Relaxed point defects in Se3V2O2Gd2 (C2/m)

Each is one defect in a periodic cell, named by the atoms that it adds and removes. Nearby atoms may have rearranged, and its site needn't be the most stable one. Unless it was free, the lattice is the bulk crystal's, which may come from another functional.

One V vacancy (Gd20O20Se30V19, net moment 2.6 μB), relaxed in r2SCAN:
89
Lattice="-6.1759 9.5095 0.2353 0 -19.019 0 16.292 -19.019 13.3779" pbc="T T T"
Se -0.02 0 0.013
V -4.441 -11.411 0.903
V -4.441 -7.608 0.903
V -4.429 -3.743 0.9
V -4.429 3.743 0.9
Se -2.792 -13.306 1.837
Se -2.792 -5.713 1.837
Se -2.794 -9.51 1.856
Se -2.687 -1.988 1.962
Se -2.687 1.988 1.962
O 0.758 -17.125 2.491
O 0.752 -13.312 2.47
O 0.752 -5.707 2.47
O 0.758 -1.894 2.491
O 0.596 -9.51 2.613
Gd -0.372 -15.221 2.845
Gd -0.395 -11.403 2.831
Gd -0.395 -7.616 2.831
Gd -0.372 -3.798 2.845
Gd -0.402 0 2.864
Gd 2.284 -9.51 3.937
Gd 2.357 -13.292 4.032
Gd 2.357 -5.727 4.032
Gd 2.341 -17.115 4.076
Gd 2.341 -1.904 4.076
O 1.23 -15.211 4.44
O 1.213 -11.435 4.439
O 1.213 -7.584 4.439
O 1.23 -3.808 4.44
O 1.215 0 4.448
Se 4.735 -22.826 5.061
Se 4.718 -19.019 5.09
Se 4.735 -15.212 5.061
Se 4.761 -11.41 5.099
Se 4.761 -7.609 5.099
V 6.411 -24.721 6.018
V 6.407 -20.919 6.01
V 6.407 -17.119 6.01
V 6.411 -13.317 6.018
V 6.401 -9.51 6.027
Se 8.147 -26.626 6.701
Se 8.147 -11.412 6.701
Se 1.986 -13.31 6.915
Se 1.996 -9.51 6.882
Se 1.986 -5.709 6.915
V 3.729 -19.019 7.587
V 3.718 -15.217 7.591
V 3.727 -11.41 7.597
V 3.727 -7.609 7.597
V 3.718 -3.802 7.591
Se 5.375 -9.51 8.536
Se 5.398 -20.922 8.554
Se 5.398 -17.116 8.554
Se 5.392 -13.32 8.559
Se 5.392 -5.699 8.559
O 8.929 -28.529 9.17
O 8.9 -24.734 9.181
O 8.91 -20.923 9.182
O 8.91 -17.115 9.182
O 8.9 -13.304 9.181
Gd 7.783 -22.827 9.531
Gd 7.784 -19.019 9.512
Gd 7.783 -15.211 9.531
Gd 7.769 -26.654 9.566
Gd 7.769 -11.384 9.566
Gd 10.497 -28.529 10.779
Gd 10.497 -24.729 10.759
Gd 10.497 -20.913 10.808
Gd 10.497 -17.125 10.808
Gd 10.497 -13.309 10.759
O 9.375 -26.626 11.143
O 9.359 -22.834 11.127
O 9.347 -19.019 11.127
O 9.359 -15.204 11.127
O 9.375 -11.412 11.143
Se 12.909 -19.019 11.626
Se 12.876 -30.428 11.741
Se 12.876 -26.629 11.741
Se 12.877 -22.815 11.744
Se 12.877 -15.223 11.744
V 14.565 -32.32 12.71
V 14.582 -28.529 12.723
V 14.565 -24.737 12.71
V 14.534 -20.925 12.73
V 14.534 -17.113 12.73
Se 16.216 -30.46 13.372
Se 16.216 -26.597 13.372
Se 10.122 -24.713 13.607
Se 10.122 -13.325 13.607
